Relaxed structures from a DFT study of C on Al's site next to Ca on Al's site in Al2O3 (R-3c)

They can include metastable forms, forms that only their symmetry keeps from distorting, and reference structures, such as a clean host or a free molecule. Many lattices were held, and may come from another functional. Learned potentials proposed many of the starting structures, and made any amorphous part.

A supercell with the defect (30 Al, 1 C, 1 Ca and 48 O atoms), relaxed in r2SCAN:
80
Lattice="4.7596 8.2438 0 9.5191 0 0 4.7596 -2.7479 -8.6642" pbc="T T T"
Al 9.477 -0.029 -8.433
Al 14.288 -0.005 -8.446
Al 16.675 4.11 -8.413
O 12.615 3.315 -7.738
O 5.707 -1.358 -7.575
O 10.427 -1.389 -7.57
O 12.753 -0.399 -7.619
O 7.825 -0.16 -7.582
O 9.988 1.553 -7.644
O 15 4.016 -7.554
O 10.614 4.241 -7.554
C 11.899 4.329 -7.637
O 17.417 5.51 -7.555
O 14.886 1.564 -7.54
O 8.04 2.793 -7.547
O 12.533 5.492 -7.536
Ca 11.98 1.414 -7.045
Al 7.133 1.382 -6.75
Al 14.35 5.493 -6.674
Al 9.508 5.584 -6.68
Al 11.911 -1.369 -6.236
Al 7.102 -1.296 -6.197
Al 9.473 2.654 -6.177
Al 14.415 2.776 -6.105
O 4.043 -1.482 -5.388
O 8.776 -1.51 -5.443
O 11.168 0.052 -5.372
O 6.382 0.165 -5.416
O 8.573 1.312 -5.399
O 6.506 2.654 -5.383
O 11.101 2.713 -5.364
O 8.843 4.234 -5.441
O 13.548 4.234 -5.415
O 10.997 5.543 -5.38
O 15.75 5.484 -5.403
O 13.451 1.464 -5.323
Al 9.551 -0.039 -4.559
Al 4.744 0.03 -4.537
Al 11.878 4.127 -4.531
Al 7.194 4.153 -4.545
Al 11.892 1.365 -4.162
Al 7.162 1.369 -4.061
Al 9.523 5.536 -4.044
Al 14.296 5.487 -4.044
O 3.322 0.023 -3.268
O 8.066 -0.02 -3.252
O 10.233 1.278 -3.303
O 5.672 4.071 -3.287
O 7.872 5.374 -3.257
O 10.307 7.014 -3.287
O 5.527 1.279 -3.202
O 7.887 2.87 -3.234
O 12.59 2.861 -3.244
O 10.415 4.16 -3.195
O 12.631 5.383 -3.238
O 14.997 6.968 -3.245
Al 4.731 2.742 -2.415
Al 9.526 2.719 -2.428
Al 11.911 6.876 -2.397
Al 7.152 6.88 -2.242
Al 4.776 0.016 -1.951
Al 9.541 -0.007 -1.955
Al 7.124 4.117 -1.93
Al 11.87 4.125 -1.936
O 1.632 -0.024 -1.192
O 6.335 5.53 -1.189
O 8.711 6.877 -1.239
O 6.437 -0.125 -1.075
O 8.802 1.485 -1.144
O 10.939 2.788 -1.071
O 3.979 3.96 -1.131
O 11.196 5.612 -1.066
O 13.391 6.861 -1.056
O 4.012 1.463 -1.048
O 6.213 2.743 -1.037
O 8.72 4.061 -0.96
Al 4.763 5.416 -0.378
Al 7.176 1.333 -0.252
Al 2.31 1.356 -0.325
Al 9.518 5.621 -0.309

A supercell with the defect (30 Al, 1 C, 1 Ca and 48 O atoms), relaxed in HSE06:
80
Lattice="4.7596 8.2438 0 9.5191 0 0 4.7596 -2.7479 -8.6642" pbc="T T T"
Al 9.476 -0.03 -8.433
Al 14.287 -0.004 -8.446
Al 16.676 4.111 -8.411
O 12.612 3.316 -7.732
O 5.708 -1.357 -7.576
O 10.426 -1.389 -7.57
O 12.75 -0.396 -7.622
O 7.825 -0.161 -7.582
O 9.988 1.556 -7.648
O 14.999 4.015 -7.554
O 10.622 4.243 -7.551
C 11.901 4.33 -7.632
O 17.418 5.511 -7.555
O 14.888 1.564 -7.541
O 8.039 2.792 -7.546
O 12.531 5.485 -7.536
Ca 11.976 1.415 -7.036
Al 7.133 1.382 -6.752
Al 14.351 5.492 -6.674
Al 9.509 5.586 -6.681
Al 11.912 -1.37 -6.236
Al 7.102 -1.295 -6.196
Al 9.47 2.655 -6.176
Al 14.417 2.777 -6.103
O 4.044 -1.482 -5.389
O 8.776 -1.511 -5.444
O 11.169 0.051 -5.371
O 6.382 0.166 -5.417
O 8.573 1.31 -5.4
O 6.507 2.654 -5.383
O 11.098 2.713 -5.361
O 8.844 4.235 -5.442
O 13.549 4.233 -5.414
O 10.997 5.545 -5.379
O 15.75 5.484 -5.404
O 13.451 1.465 -5.323
Al 9.552 -0.041 -4.56
Al 4.744 0.031 -4.537
Al 11.877 4.127 -4.531
Al 7.195 4.154 -4.547
Al 11.892 1.364 -4.158
Al 7.162 1.369 -4.061
Al 9.523 5.538 -4.042
Al 14.295 5.486 -4.042
O 3.323 0.023 -3.269
O 8.066 -0.02 -3.252
O 10.232 1.278 -3.303
O 5.672 4.071 -3.288
O 7.872 5.374 -3.259
O 10.307 7.015 -3.287
O 5.527 1.279 -3.201
O 7.887 2.87 -3.234
O 12.589 2.862 -3.243
O 10.414 4.16 -3.195
O 12.631 5.382 -3.238
O 14.996 6.968 -3.246
Al 4.731 2.742 -2.417
Al 9.526 2.719 -2.43
Al 11.911 6.876 -2.398
Al 7.152 6.88 -2.241
Al 9.541 -0.007 -1.955
Al 4.776 0.016 -1.949
Al 7.124 4.116 -1.929
Al 11.87 4.125 -1.936
O 1.632 -0.024 -1.196
O 6.336 5.529 -1.193
O 8.712 6.876 -1.241
O 6.439 -0.125 -1.074
O 8.802 1.485 -1.145
O 10.937 2.788 -1.071
O 3.978 3.959 -1.132
O 11.197 5.612 -1.066
O 13.392 6.86 -1.056
O 4.011 1.463 -1.048
O 6.211 2.743 -1.038
O 8.721 4.062 -0.961
Al 4.764 5.413 -0.383
Al 7.177 1.334 -0.253
Al 2.308 1.356 -0.329
Al 9.52 5.621 -0.313

A supercell with the defect (30 Al, 1 C, 1 Ca and 48 O atoms), relaxed in PBEsol:
80
Lattice="4.7596 8.2438 0 9.5191 0 0 4.7596 -2.7479 -8.6642" pbc="T T T"
Al 9.481 -0.026 -8.43
Al 14.289 -0.006 -8.443
Al 16.671 4.112 -8.414
O 12.616 3.303 -7.74
O 5.708 -1.36 -7.575
O 10.429 -1.389 -7.572
O 12.753 -0.394 -7.612
O 7.825 -0.164 -7.584
O 9.996 1.549 -7.635
O 8.051 2.796 -7.552
O 14.998 4.013 -7.554
O 10.607 4.23 -7.557
C 11.897 4.323 -7.641
O 17.411 5.513 -7.552
O 14.886 1.565 -7.546
O 12.532 5.488 -7.539
Ca 11.98 1.412 -7.035
Al 7.134 1.384 -6.758
Al 14.345 5.493 -6.68
Al 9.506 5.582 -6.683
Al 11.909 -1.37 -6.233
Al 7.1 -1.297 -6.195
Al 9.478 2.657 -6.176
Al 14.411 2.779 -6.108
O 4.042 -1.483 -5.385
O 8.776 -1.51 -5.443
O 11.17 0.057 -5.375
O 6.379 0.17 -5.42
O 8.571 1.31 -5.402
O 6.509 2.654 -5.39
O 11.105 2.71 -5.364
O 8.845 4.236 -5.44
O 13.544 4.237 -5.417
O 10.995 5.541 -5.381
O 15.746 5.484 -5.402
O 13.445 1.467 -5.325
Al 9.55 -0.038 -4.562
Al 4.743 0.031 -4.54
Al 11.878 4.128 -4.532
Al 7.194 4.152 -4.55
Al 11.891 1.366 -4.158
Al 7.161 1.37 -4.063
Al 9.522 5.538 -4.041
Al 14.296 5.488 -4.042
O 3.319 0.021 -3.267
O 8.068 -0.02 -3.254
O 10.231 1.279 -3.301
O 5.673 4.069 -3.29
O 7.868 5.376 -3.256
O 10.308 7.018 -3.289
O 5.526 1.278 -3.204
O 7.885 2.872 -3.236
O 12.589 2.862 -3.241
O 10.416 4.162 -3.195
O 12.632 5.382 -3.237
O 15 6.97 -3.244
Al 4.732 2.741 -2.415
Al 9.524 2.726 -2.426
Al 11.913 6.876 -2.398
Al 7.151 6.879 -2.245
Al 9.542 -0.005 -1.952
Al 4.776 0.015 -1.949
Al 7.121 4.117 -1.929
Al 11.874 4.125 -1.933
O 1.634 -0.032 -1.184
O 6.338 5.534 -1.185
O 8.708 6.874 -1.236
O 6.436 -0.127 -1.075
O 8.802 1.487 -1.14
O 10.94 2.788 -1.069
O 3.983 3.96 -1.124
O 11.198 5.612 -1.064
O 13.389 6.867 -1.055
O 4.014 1.462 -1.048
O 6.212 2.742 -1.039
O 8.723 4.055 -0.967
Al 4.765 5.424 -0.367
Al 7.175 1.334 -0.251
Al 2.313 1.355 -0.324
Al 9.517 5.615 -0.31

A supercell with the defect (30 Al, 1 C, 1 Ca and 48 O atoms), relaxed in RPBE:
80
Lattice="4.7596 8.2438 0 9.5191 0 0 4.7596 -2.7479 -8.6642" pbc="T T T"
Al 9.479 -0.027 -8.43
Al 14.292 -0.006 -8.443
Al 16.671 4.112 -8.414
O 12.62 3.305 -7.738
O 5.705 -1.361 -7.575
O 10.424 -1.388 -7.571
O 12.759 -0.397 -7.611
O 7.825 -0.158 -7.584
O 9.992 1.545 -7.633
O 8.046 2.796 -7.552
O 15 4.017 -7.555
O 10.602 4.228 -7.564
C 11.897 4.324 -7.644
O 17.414 5.508 -7.552
O 14.89 1.562 -7.546
O 12.536 5.492 -7.547
Ca 11.98 1.41 -7.051
Al 7.133 1.384 -6.759
Al 14.345 5.494 -6.679
Al 9.505 5.582 -6.682
Al 11.909 -1.37 -6.232
Al 7.099 -1.295 -6.195
Al 9.477 2.656 -6.175
Al 14.411 2.779 -6.109
O 4.04 -1.48 -5.384
O 8.773 -1.507 -5.444
O 11.167 0.054 -5.378
O 6.376 0.167 -5.42
O 8.573 1.309 -5.401
O 6.508 2.659 -5.39
O 11.103 2.713 -5.366
O 8.843 4.232 -5.439
O 13.543 4.233 -5.417
O 10.999 5.542 -5.381
O 15.75 5.484 -5.402
O 13.447 1.466 -5.329
Al 9.55 -0.039 -4.562
Al 4.741 0.032 -4.541
Al 11.877 4.127 -4.534
Al 7.195 4.153 -4.548
Al 11.89 1.366 -4.163
Al 7.161 1.37 -4.063
Al 9.522 5.539 -4.04
Al 14.296 5.487 -4.042
O 3.315 0.021 -3.267
O 8.065 -0.02 -3.254
O 10.234 1.283 -3.301
O 5.669 4.069 -3.288
O 7.869 5.381 -3.255
O 10.31 7.014 -3.288
O 5.528 1.283 -3.203
O 7.886 2.869 -3.235
O 12.59 2.858 -3.241
O 10.411 4.162 -3.193
O 12.634 5.385 -3.238
O 15.004 6.966 -3.244
Al 4.73 2.742 -2.414
Al 9.524 2.724 -2.426
Al 11.914 6.876 -2.397
Al 7.152 6.88 -2.243
Al 9.543 -0.005 -1.952
Al 4.776 0.015 -1.949
Al 7.121 4.118 -1.927
Al 11.874 4.125 -1.934
O 1.633 -0.031 -1.183
O 6.34 5.532 -1.177
O 8.71 6.876 -1.234
O 6.434 -0.123 -1.074
O 8.8 1.483 -1.141
O 10.944 2.789 -1.069
O 3.98 3.964 -1.125
O 11.198 5.608 -1.064
O 13.394 6.867 -1.053
O 4.013 1.459 -1.047
O 6.217 2.744 -1.034
O 8.72 4.06 -0.962
Al 4.765 5.425 -0.366
Al 7.176 1.334 -0.251
Al 2.313 1.354 -0.325
Al 9.519 5.616 -0.312
